Relaxed structures from a DFT study of Si2Cl6 adsorbed on TiN(111), with a full layer of O in the places of the next N

They can include metastable forms and reference structures, such as a clean host or a free molecule. Learned potentials proposed many of the starting structures, and made any amorphous part.

A slab (Cl6N36O24Si2Ti48), relaxed in r2SCAN+rVV10 with the first 48 atoms held:
116
Lattice="10.3475 0 0 -5.1737 8.9612 0 0 0 30" pbc="T T F"
O 1.725 0 5
O 6.898 0 5
O -0.862 1.494 5
O 4.311 1.494 5
O 1.725 2.987 5
O 6.898 2.987 5
O -0.862 4.481 5
O 4.311 4.481 5
O -3.449 5.974 5
O 1.725 5.974 5
O -0.862 7.468 5
O 4.311 7.468 5
Ti 3.449 0 5.95
Ti 8.623 0 5.95
Ti 0.862 1.494 5.95
Ti 6.036 1.494 5.95
Ti -1.725 2.987 5.95
Ti 3.449 2.987 5.95
Ti 0.862 4.481 5.95
Ti 6.036 4.481 5.95
Ti -1.725 5.974 5.95
Ti 3.449 5.974 5.95
Ti -4.311 7.468 5.95
Ti 0.862 7.468 5.95
N 0 0 7.17
N 5.174 0 7.17
N 2.587 1.494 7.17
N 7.761 1.494 7.17
N 0 2.987 7.17
N 5.174 2.987 7.17
N -2.587 4.481 7.17
N 2.587 4.481 7.17
N 0 5.974 7.17
N 5.174 5.974 7.17
N -2.587 7.468 7.17
N 2.587 7.468 7.17
Ti 1.725 0 8.389
Ti 6.898 0 8.389
Ti -0.862 1.494 8.389
Ti 4.311 1.494 8.389
Ti 1.725 2.987 8.389
Ti 6.898 2.987 8.389
Ti -0.862 4.481 8.389
Ti 4.311 4.481 8.389
Ti -3.449 5.974 8.389
Ti 1.725 5.974 8.389
Ti -0.862 7.468 8.389
Ti 4.311 7.468 8.389
N 3.45 0.002 9.609
N 8.624 0.001 9.609
N 0.863 1.495 9.609
N 6.037 1.495 9.609
N -1.724 2.989 9.61
N 3.45 2.989 9.61
N 0.863 4.482 9.609
N 6.037 4.482 9.609
N -1.724 5.976 9.609
N 3.45 5.976 9.609
N -4.311 7.469 9.609
N 0.863 7.469 9.61
Ti 0.001 0.004 10.82
Ti 5.175 0.003 10.819
Ti 2.588 1.496 10.82
Ti 7.762 1.495 10.819
Ti 0.002 2.99 10.819
Ti 5.176 2.989 10.819
Ti -2.586 4.484 10.82
Ti 2.587 4.484 10.819
Ti 0.001 5.976 10.819
Ti 5.175 5.975 10.818
Ti -2.584 7.47 10.82
Ti 2.589 7.47 10.82
N 1.727 0.004 12.057
N 6.9 0.003 12.058
N -0.86 1.495 12.059
N 4.313 1.496 12.059
N 1.726 2.99 12.059
N 6.899 2.989 12.059
N -0.861 4.484 12.058
N 4.313 4.483 12.059
N -3.447 5.975 12.058
N 1.726 5.976 12.059
N -0.862 7.47 12.059
N 4.311 7.47 12.058
Ti 3.456 0.012 13.305
Ti 8.631 0.012 13.306
Ti 0.869 1.506 13.304
Ti 6.044 1.506 13.304
Ti -1.718 2.998 13.297
Ti 3.457 3 13.304
Ti 0.869 4.494 13.305
Ti 6.044 4.494 13.305
Ti -1.718 5.987 13.305
Ti 3.456 5.988 13.305
Ti -4.305 7.479 13.291
Ti 0.868 7.48 13.297
O 0.003 -0.001 14.226
O 5.177 0.002 14.227
O 2.589 1.497 14.224
O 7.762 1.494 14.23
O 0 2.991 14.227
O 5.175 2.989 14.23
O -2.585 4.48 14.228
O 2.587 4.483 14.229
O -0.001 5.975 14.23
O 5.174 5.974 14.223
O -2.589 7.47 14.226
O 2.585 7.469 14.228
Cl 3.671 0.046 17.141
Cl 0.793 1.707 17.138
Cl 6.967 5.756 17.136
Cl 4.09 7.416 17.137
Si 1.881 0.271 18.085
Si 5.877 7.189 18.084
Cl 2.218 0.859 20.003
Cl 5.539 6.601 20.001

A slab (Cl6N36O24Si2Ti48), relaxed in r2SCAN+rVV10 with the first 48 atoms held:
116
Lattice="10.3475 0 0 -5.1737 8.9612 0 0 0 30" pbc="T T F"
O 1.725 0 5
O 6.898 0 5
O -0.862 1.494 5
O 4.311 1.494 5
O 1.725 2.987 5
O 6.898 2.987 5
O -0.862 4.481 5
O 4.311 4.481 5
O -3.449 5.974 5
O 1.725 5.974 5
O -0.862 7.468 5
O 4.311 7.468 5
Ti 3.449 0 5.95
Ti 8.623 0 5.95
Ti 0.862 1.494 5.95
Ti 6.036 1.494 5.95
Ti -1.725 2.987 5.95
Ti 3.449 2.987 5.95
Ti 0.862 4.481 5.95
Ti 6.036 4.481 5.95
Ti -1.725 5.974 5.95
Ti 3.449 5.974 5.95
Ti -4.311 7.468 5.95
Ti 0.862 7.468 5.95
N 0 0 7.17
N 5.174 0 7.17
N 2.587 1.494 7.17
N 7.761 1.494 7.17
N 0 2.987 7.17
N 5.174 2.987 7.17
N -2.587 4.481 7.17
N 2.587 4.481 7.17
N 0 5.974 7.17
N 5.174 5.974 7.17
N -2.587 7.468 7.17
N 2.587 7.468 7.17
Ti 1.725 0 8.389
Ti 6.898 0 8.389
Ti -0.862 1.494 8.389
Ti 4.311 1.494 8.389
Ti 1.725 2.987 8.389
Ti 6.898 2.987 8.389
Ti -0.862 4.481 8.389
Ti 4.311 4.481 8.389
Ti -3.449 5.974 8.389
Ti 1.725 5.974 8.389
Ti -0.862 7.468 8.389
Ti 4.311 7.468 8.389
N 3.45 0.002 9.609
N 8.624 0.001 9.609
N 0.863 1.495 9.609
N 6.036 1.495 9.609
N -1.724 2.989 9.609
N 3.45 2.989 9.609
N 0.863 4.482 9.609
N 6.037 4.482 9.609
N -1.724 5.976 9.609
N 3.45 5.976 9.609
N -4.311 7.469 9.609
N 0.863 7.469 9.609
Ti 0.001 0.003 10.82
Ti 5.175 0.003 10.819
Ti 2.588 1.497 10.819
Ti 7.762 1.495 10.818
Ti 0.002 2.99 10.82
Ti 5.176 2.989 10.82
Ti -2.586 4.484 10.819
Ti 2.588 4.483 10.819
Ti 0.002 5.977 10.82
Ti 5.176 5.977 10.82
Ti -2.586 7.47 10.819
Ti 2.588 7.47 10.819
N 1.726 0.003 12.059
N 6.899 0.002 12.059
N -0.861 1.495 12.058
N 4.312 1.496 12.058
N 1.726 2.99 12.059
N 6.899 2.989 12.058
N -0.86 4.484 12.058
N 4.314 4.483 12.059
N -3.447 5.976 12.059
N 1.726 5.977 12.059
N -0.861 7.47 12.059
N 4.313 7.47 12.058
Ti 3.456 0.013 13.301
Ti 8.63 0.012 13.301
Ti 0.869 1.506 13.305
Ti 6.043 1.506 13.302
Ti -1.719 2.997 13.296
Ti 3.454 2.999 13.301
Ti 0.869 4.493 13.303
Ti 6.043 4.492 13.305
Ti -1.717 5.986 13.302
Ti 3.457 5.987 13.301
Ti -4.303 7.478 13.301
Ti 0.87 7.481 13.306
O 5.174 0.002 14.23
O 2.586 1.496 14.23
O 7.761 1.494 14.227
O -0.003 2.99 14.225
O 5.172 2.986 14.227
O -2.583 4.48 14.224
O 2.591 4.484 14.226
O 0.002 5.978 14.228
O 5.176 5.975 14.23
O -2.586 7.473 14.225
O 2.589 7.469 14.23
O -5.173 8.959 14.226
Cl -0.499 1.37 17.153
Cl 6.611 3.27 17.157
Cl 1.181 4.236 17.158
Cl -2.053 6.133 17.152
Si -0.261 3.154 18.102
Si -2.293 4.35 18.102
Cl 0.325 2.808 20.019
Cl 7.472 4.699 20.018

A slab (Cl6N36O24Si2Ti48), relaxed in r2SCAN+rVV10 with the first 48 atoms held:
116
Lattice="10.3475 0 0 -5.1737 8.9612 0 0 0 30" pbc="T T F"
O 1.725 0 5
O 6.898 0 5
O -0.862 1.494 5
O 4.311 1.494 5
O 1.725 2.987 5
O 6.898 2.987 5
O -0.862 4.481 5
O 4.311 4.481 5
O -3.449 5.974 5
O 1.725 5.974 5
O -0.862 7.468 5
O 4.311 7.468 5
Ti 3.449 0 5.95
Ti 8.623 0 5.95
Ti 0.862 1.494 5.95
Ti 6.036 1.494 5.95
Ti -1.725 2.987 5.95
Ti 3.449 2.987 5.95
Ti 0.862 4.481 5.95
Ti 6.036 4.481 5.95
Ti -1.725 5.974 5.95
Ti 3.449 5.974 5.95
Ti -4.311 7.468 5.95
Ti 0.862 7.468 5.95
N 0 0 7.17
N 5.174 0 7.17
N 2.587 1.494 7.17
N 7.761 1.494 7.17
N 0 2.987 7.17
N 5.174 2.987 7.17
N -2.587 4.481 7.17
N 2.587 4.481 7.17
N 0 5.974 7.17
N 5.174 5.974 7.17
N -2.587 7.468 7.17
N 2.587 7.468 7.17
Ti 1.725 0 8.389
Ti 6.898 0 8.389
Ti -0.862 1.494 8.389
Ti 4.311 1.494 8.389
Ti 1.725 2.987 8.389
Ti 6.898 2.987 8.389
Ti -0.862 4.481 8.389
Ti 4.311 4.481 8.389
Ti -3.449 5.974 8.389
Ti 1.725 5.974 8.389
Ti -0.862 7.468 8.389
Ti 4.311 7.468 8.389
N 3.45 0.002 9.61
N 8.624 0.001 9.609
N 0.863 1.495 9.609
N 6.037 1.495 9.609
N -1.724 2.989 9.609
N 3.45 2.989 9.61
N 0.863 4.482 9.609
N 6.037 4.482 9.609
N -1.724 5.976 9.609
N 3.45 5.976 9.609
N -4.311 7.469 9.609
N 0.863 7.469 9.609
Ti 0.002 0.002 10.82
Ti 5.175 0.002 10.821
Ti 2.588 1.496 10.821
Ti 7.762 1.496 10.818
Ti 0.001 2.989 10.819
Ti 5.175 2.989 10.82
Ti -2.585 4.483 10.819
Ti 2.588 4.483 10.818
Ti 0 5.977 10.82
Ti 5.174 5.977 10.819
Ti -2.586 7.469 10.819
Ti 2.588 7.47 10.819
N 1.725 0.003 12.059
N 6.9 0.002 12.059
N -0.86 1.496 12.058
N 4.313 1.496 12.059
N 1.726 2.989 12.059
N 6.9 2.989 12.058
N -0.861 4.483 12.058
N 4.312 4.483 12.058
N -3.448 5.976 12.058
N 1.725 5.977 12.058
N -0.86 7.47 12.059
N 4.313 7.47 12.058
Ti 3.457 0.014 13.297
Ti 8.63 0.012 13.299
Ti 0.87 1.506 13.307
Ti 6.043 1.506 13.303
Ti -1.717 3.001 13.301
Ti 3.456 2.999 13.302
Ti 0.869 4.493 13.299
Ti 6.045 4.495 13.304
Ti -1.716 5.987 13.302
Ti 3.457 5.987 13.303
Ti -4.304 7.482 13.3
Ti 0.869 7.481 13.306
O 0.001 0.001 14.229
O 5.176 0.002 14.229
O 2.587 1.496 14.228
O 7.766 1.494 14.225
O 0.001 2.988 14.229
O 5.175 2.99 14.221
O -2.587 4.481 14.229
O 2.585 4.485 14.225
O 0 5.976 14.229
O 5.174 5.974 14.229
O -2.588 7.465 14.224
O 2.587 7.469 14.229
Cl 6.502 1.947 17.125
Cl 3.602 3.587 17.146
Cl -2.052 8.45 17.118
Si 4.855 2.403 18.229
Si 3.751 0.436 18.805
Cl -0.144 8.189 19.825
Cl 5.421 3.381 19.92
Cl 2.147 0.885 19.972

A slab (Cl6N36O24Si2Ti48), relaxed in r2SCAN+rVV10 with the first 48 atoms held:
116
Lattice="10.3475 0 0 -5.1737 8.9612 0 0 0 30" pbc="T T F"
O 1.725 0 5
O 6.898 0 5
O -0.862 1.494 5
O 4.311 1.494 5
O 1.725 2.987 5
O 6.898 2.987 5
O -0.862 4.481 5
O 4.311 4.481 5
O -3.449 5.974 5
O 1.725 5.974 5
O -0.862 7.468 5
O 4.311 7.468 5
Ti 3.449 0 5.95
Ti 8.623 0 5.95
Ti 0.862 1.494 5.95
Ti 6.036 1.494 5.95
Ti -1.725 2.987 5.95
Ti 3.449 2.987 5.95
Ti 0.862 4.481 5.95
Ti 6.036 4.481 5.95
Ti -1.725 5.974 5.95
Ti 3.449 5.974 5.95
Ti -4.311 7.468 5.95
Ti 0.862 7.468 5.95
N 0 0 7.17
N 5.174 0 7.17
N 2.587 1.494 7.17
N 7.761 1.494 7.17
N 0 2.987 7.17
N 5.174 2.987 7.17
N -2.587 4.481 7.17
N 2.587 4.481 7.17
N 0 5.974 7.17
N 5.174 5.974 7.17
N -2.587 7.468 7.17
N 2.587 7.468 7.17
Ti 1.725 0 8.389
Ti 6.898 0 8.389
Ti -0.862 1.494 8.389
Ti 4.311 1.494 8.389
Ti 1.725 2.987 8.389
Ti 6.898 2.987 8.389
Ti -0.862 4.481 8.389
Ti 4.311 4.481 8.389
Ti -3.449 5.974 8.389
Ti 1.725 5.974 8.389
Ti -0.862 7.468 8.389
Ti 4.311 7.468 8.389
N 3.45 0.002 9.609
N 8.623 0.001 9.609
N 0.863 1.495 9.609
N 6.037 1.495 9.609
N -1.724 2.989 9.609
N 3.45 2.989 9.609
N 0.863 4.482 9.609
N 6.037 4.482 9.609
N -1.724 5.975 9.609
N 3.45 5.976 9.609
N -4.311 7.469 9.609
N 0.863 7.469 9.609
Ti 0.002 0.003 10.818
Ti 5.175 0.002 10.819
Ti 2.588 1.496 10.819
Ti 7.762 1.495 10.819
Ti 0.002 2.99 10.819
Ti 5.175 2.989 10.818
Ti -2.585 4.483 10.82
Ti 2.589 4.483 10.819
Ti 0.001 5.977 10.819
Ti 5.176 5.977 10.819
Ti -2.586 7.47 10.82
Ti 2.588 7.47 10.819
N 1.726 0.003 12.058
N 6.9 0.002 12.058
N -0.861 1.496 12.058
N 4.313 1.495 12.058
N 1.726 2.989 12.058
N 6.9 2.989 12.058
N -0.862 4.482 12.058
N 4.313 4.482 12.058
N -3.448 5.977 12.059
N 1.726 5.976 12.058
N -0.861 7.47 12.058
N 4.313 7.471 12.058
Ti 3.457 0.01 13.304
Ti 8.629 0.011 13.302
Ti 0.869 1.506 13.303
Ti 6.043 1.505 13.302
Ti -1.717 3 13.305
Ti 3.455 2.998 13.303
Ti 0.87 4.493 13.298
Ti 6.043 4.493 13.299
Ti -1.719 5.986 13.303
Ti 3.455 5.985 13.303
Ti -4.305 7.479 13.301
Ti 0.87 7.48 13.3
O 0.001 0.007 14.225
O 5.175 0.002 14.228
O 2.588 1.495 14.228
O 7.761 1.495 14.228
O 0.001 2.988 14.228
O 5.175 2.983 14.225
O -2.587 4.481 14.229
O 2.589 4.481 14.227
O -0.001 5.975 14.225
O 5.174 5.975 14.221
O -2.587 7.47 14.229
O 2.588 7.47 14.227
Cl 5.067 4.311 17.144
Cl 1.246 5.939 17.099
Cl 5.034 7.642 17.145
Si 4.629 5.972 18.236
Si 2.37 5.949 18.795
Cl 1.969 4.28 19.886
Cl 5.747 5.981 19.935
Cl 1.934 7.61 19.887

A slab (Cl6N36O24Si2Ti48), relaxed in rev-vdW-DF2 with the first 48 atoms held:
116
Lattice="10.362 0 0 -5.181 8.9737 0 0 0 30.042" pbc="T T F"
O 1.727 0 5.007
O 6.908 0 5.007
O -0.863 1.496 5.007
O 4.317 1.496 5.007
O 1.727 2.991 5.007
O 6.908 2.991 5.007
O -0.863 4.487 5.007
O 4.317 4.487 5.007
O -3.454 5.982 5.007
O 1.727 5.982 5.007
O -0.863 7.479 5.007
O 4.317 7.479 5.007
Ti 3.454 0 5.958
Ti 8.635 0 5.958
Ti 0.863 1.496 5.958
Ti 6.045 1.496 5.958
Ti -1.727 2.991 5.958
Ti 3.454 2.991 5.958
Ti 0.863 4.487 5.958
Ti 6.045 4.487 5.958
Ti -1.727 5.982 5.958
Ti 3.454 5.982 5.958
Ti -4.317 7.479 5.958
Ti 0.863 7.479 5.958
N 0 0 7.18
N 5.181 0 7.18
N 2.591 1.496 7.18
N 7.772 1.496 7.18
N 0 2.991 7.18
N 5.181 2.991 7.18
N -2.591 4.487 7.18
N 2.591 4.487 7.18
N 0 5.982 7.18
N 5.181 5.982 7.18
N -2.591 7.479 7.18
N 2.591 7.479 7.18
Ti 1.727 0 8.401
Ti 6.908 0 8.401
Ti -0.863 1.496 8.401
Ti 4.317 1.496 8.401
Ti 1.727 2.991 8.401
Ti 6.908 2.991 8.401
Ti -0.863 4.487 8.401
Ti 4.317 4.487 8.401
Ti -3.454 5.982 8.401
Ti 1.727 5.982 8.401
Ti -0.863 7.479 8.401
Ti 4.317 7.479 8.401
N 3.455 0.002 9.622
N 8.636 0.002 9.622
N 0.865 1.498 9.622
N 6.045 1.497 9.622
N -1.726 2.993 9.622
N 3.455 2.993 9.622
N 0.864 4.489 9.622
N 6.045 4.489 9.622
N -1.726 5.984 9.622
N 3.455 5.984 9.622
N -4.316 7.48 9.621
N 0.864 7.48 9.622
Ti 0.002 0.004 10.834
Ti 5.183 0.003 10.834
Ti 2.593 1.5 10.834
Ti 7.774 1.5 10.835
Ti 0.001 2.995 10.834
Ti 5.183 2.995 10.835
Ti -2.588 4.49 10.835
Ti 2.593 4.49 10.835
Ti 0.002 5.987 10.835
Ti 5.183 5.987 10.834
Ti -2.588 7.482 10.834
Ti 2.592 7.482 10.834
N 1.729 0.003 12.071
N 6.909 0.002 12.073
N -0.862 1.498 12.073
N 4.319 1.499 12.073
N 1.729 2.994 12.073
N 6.909 2.993 12.073
N -0.862 4.489 12.073
N 4.318 4.488 12.073
N -3.452 5.984 12.072
N 1.728 5.985 12.073
N -0.862 7.48 12.073
N 4.318 7.48 12.072
Ti 3.458 0.007 13.316
Ti 8.641 0.007 13.318
Ti 0.867 1.503 13.316
Ti 6.05 1.503 13.319
Ti -1.723 2.998 13.32
Ti 3.458 2.999 13.326
Ti 0.867 4.495 13.318
Ti 6.049 4.495 13.317
Ti -1.724 5.991 13.318
Ti 3.459 5.99 13.318
Ti -4.314 7.485 13.315
Ti 0.867 7.485 13.32
O 5.184 0.001 14.254
O 2.592 1.498 14.25
O 7.773 1.496 14.257
O -0.001 2.994 14.254
O 5.182 2.993 14.256
O -2.589 4.487 14.254
O 2.591 4.488 14.256
O 0 5.985 14.257
O 5.182 5.984 14.25
O -2.594 7.481 14.253
O 2.589 7.48 14.254
O -5.177 8.973 14.253
Cl 3.694 0.06 17.226
Cl 0.801 1.737 17.228
Cl 6.982 5.766 17.227
Cl 4.09 7.442 17.225
Si 1.895 0.289 18.18
Si 5.888 7.213 18.18
Cl 2.24 0.882 20.109
Cl 5.543 6.621 20.109

A slab (Cl6N36O24Si2Ti48), relaxed in vdW-DF2 with the first 48 atoms held:
116
Lattice="10.6041 0 0 -5.3021 9.1834 0 0 0 30.744" pbc="T T F"
O 1.768 0 5.124
O 7.069 0 5.124
O -0.883 1.531 5.124
O 4.418 1.531 5.124
O 1.768 3.061 5.124
O 7.069 3.061 5.124
O -0.883 4.592 5.124
O 4.418 4.592 5.124
O -3.535 6.122 5.124
O 1.768 6.122 5.124
O -0.883 7.653 5.124
O 4.418 7.653 5.124
Ti 3.534 0 6.098
Ti 8.837 0 6.098
Ti 0.883 1.531 6.098
Ti 6.186 1.531 6.098
Ti -1.768 3.061 6.098
Ti 3.534 3.061 6.098
Ti 0.883 4.592 6.098
Ti 6.186 4.592 6.098
Ti -1.768 6.122 6.098
Ti 3.534 6.122 6.098
Ti -4.418 7.653 6.098
Ti 0.883 7.653 6.098
N 0 0 7.348
N 5.302 0 7.348
N 2.651 1.531 7.348
N 7.953 1.531 7.348
N 0 3.061 7.348
N 5.302 3.061 7.348
N -2.651 4.592 7.348
N 2.651 4.592 7.348
N 0 6.122 7.348
N 5.302 6.122 7.348
N -2.651 7.653 7.348
N 2.651 7.653 7.348
Ti 1.768 0 8.597
Ti 7.069 0 8.597
Ti -0.883 1.531 8.597
Ti 4.418 1.531 8.597
Ti 1.768 3.061 8.597
Ti 7.069 3.061 8.597
Ti -0.883 4.592 8.597
Ti 4.418 4.592 8.597
Ti -3.535 6.122 8.597
Ti 1.768 6.122 8.597
Ti -0.883 7.653 8.597
Ti 4.418 7.653 8.597
N 3.536 0.002 9.832
N 8.837 0.001 9.832
N 0.884 4.593 9.832
N 6.186 4.593 9.832
N 0.884 1.532 9.852
N 6.186 1.532 9.853
N -1.766 3.062 9.852
N 3.536 3.062 9.853
N -1.767 6.124 9.852
N 3.534 6.124 9.852
N -4.417 7.654 9.852
N 0.884 7.654 9.852
Ti 5.273 0.003 11.089
Ti 10.574 0.003 11.087
Ti 2.668 1.507 11.088
Ti 7.97 1.507 11.089
Ti 0.016 3.091 11.091
Ti 5.319 3.09 11.092
Ti 2.621 4.594 11.089
Ti 7.924 4.594 11.088
Ti 0.016 6.099 11.089
Ti 5.318 6.098 11.086
Ti -2.634 7.682 11.091
Ti 2.668 7.682 11.092
N 1.781 0.002 12.348
N 4.411 7.665 12.348
N 7.083 0.002 12.351
N 4.413 1.521 12.354
N 9.714 1.52 12.353
N 1.762 3.075 12.351
N 7.064 3.073 12.351
N -0.87 4.594 12.351
N 4.431 4.593 12.35
N 1.761 6.112 12.354
N 7.064 6.111 12.351
N -0.89 7.666 12.352
Ti 0.886 1.539 13.566
Ti 6.189 1.539 13.571
Ti -1.762 3.068 13.568
Ti 3.54 3.067 13.572
Ti -1.765 6.132 13.57
Ti 3.539 6.131 13.569
Ti -4.413 7.659 13.56
Ti 0.89 7.66 13.569
Ti 3.541 0.009 13.788
Ti 8.843 0.01 13.788
Ti 0.889 4.602 13.79
Ti 6.191 4.6 13.786
O 5.29 0 14.57
O 2.657 1.52 14.565
O 7.962 1.518 14.572
O 0.008 3.079 14.568
O 5.311 3.077 14.57
O 2.637 4.593 14.572
O 7.941 4.59 14.569
O 0.005 6.111 14.572
O 5.309 6.111 14.563
O -2.647 7.67 14.566
O 2.659 7.669 14.568
O 5.291 9.179 14.567
Cl 3.671 0.055 17.645
Cl 0.69 1.647 17.562
Cl 7.158 5.879 17.571
Cl 4.169 7.459 17.584
Si 5.997 7.292 18.545
Si 1.817 0.224 18.56
Cl 2.095 0.845 20.516
Cl 5.673 6.661 20.489
